Relaxed point defects in Hf3Sc3Pd2Al4 (F-43m)

Each is one defect in a periodic cell, named by the atoms that it adds and removes. Nearby atoms may have rearranged, and its site needn't be the most stable one. Unless it was free, the lattice is the bulk crystal's, which may come from another functional.

One interstitial N atom (Al16Hf12NPd8Sc12, net moment 13.8 μB), relaxed in r2SCAN with the lattice free:
49
Lattice="-6.0837 0 6.0837 6.0837 0 6.0837 0 12.1655 0" pbc="T T T"
Hf 0.003 -0.001 2.238
Sc -0.66 3.038 3.03
Sc 0.667 9.125 3.03
Hf 0.003 6.082 3.792
Al 2.046 4.04 4.033
Al -2.04 8.124 4.033
Pd 1.527 1.525 4.553
Pd -1.52 10.639 4.553
Al -0.984 0.985 5.089
Al 0.99 11.178 5.089
Sc -3.042 3.038 5.413
Sc 3.049 9.125 5.413
Hf -3.835 -0.001 6.076
Hf 3.842 -0.001 6.076
Hf 0.003 3.808 6.076
Hf -2.281 6.082 6.076
Hf 2.288 6.082 6.076
Hf 0.003 8.356 6.076
Sc 3.049 3.038 6.74
Sc -3.042 9.125 6.74
Al 0.99 0.985 7.063
Al 5.1 5.092 7.063
Al -5.093 7.071 7.063
Al -0.984 11.178 7.063
Pd -1.52 1.525 7.6
Pd -4.554 4.557 7.603
Pd 4.561 7.606 7.603
Pd 1.527 10.639 7.6
Al -4.03 2.05 8.126
Al -2.04 4.04 8.119
Al 2.046 8.124 8.119
Al 4.037 10.113 8.126
Hf 0.003 6.082 8.361
Sc 3.045 0.648 9.118
Sc 0.667 3.038 9.122
Sc 3.045 5.412 9.118
Sc -3.038 6.751 9.118
Sc -0.66 9.125 9.122
Sc -3.038 11.515 9.118
Hf 0.003 -0.001 9.915
Al -2.047 2.05 10.11
Al 2.053 10.113 10.11
Pd -1.523 4.557 10.634
Pd 1.53 7.606 10.634
Al 0.99 5.092 11.173
Al -0.983 7.071 11.173
N 0.003 -0.001 12.16
Hf 0.003 2.243 12.16
Hf 0.003 9.92 12.16
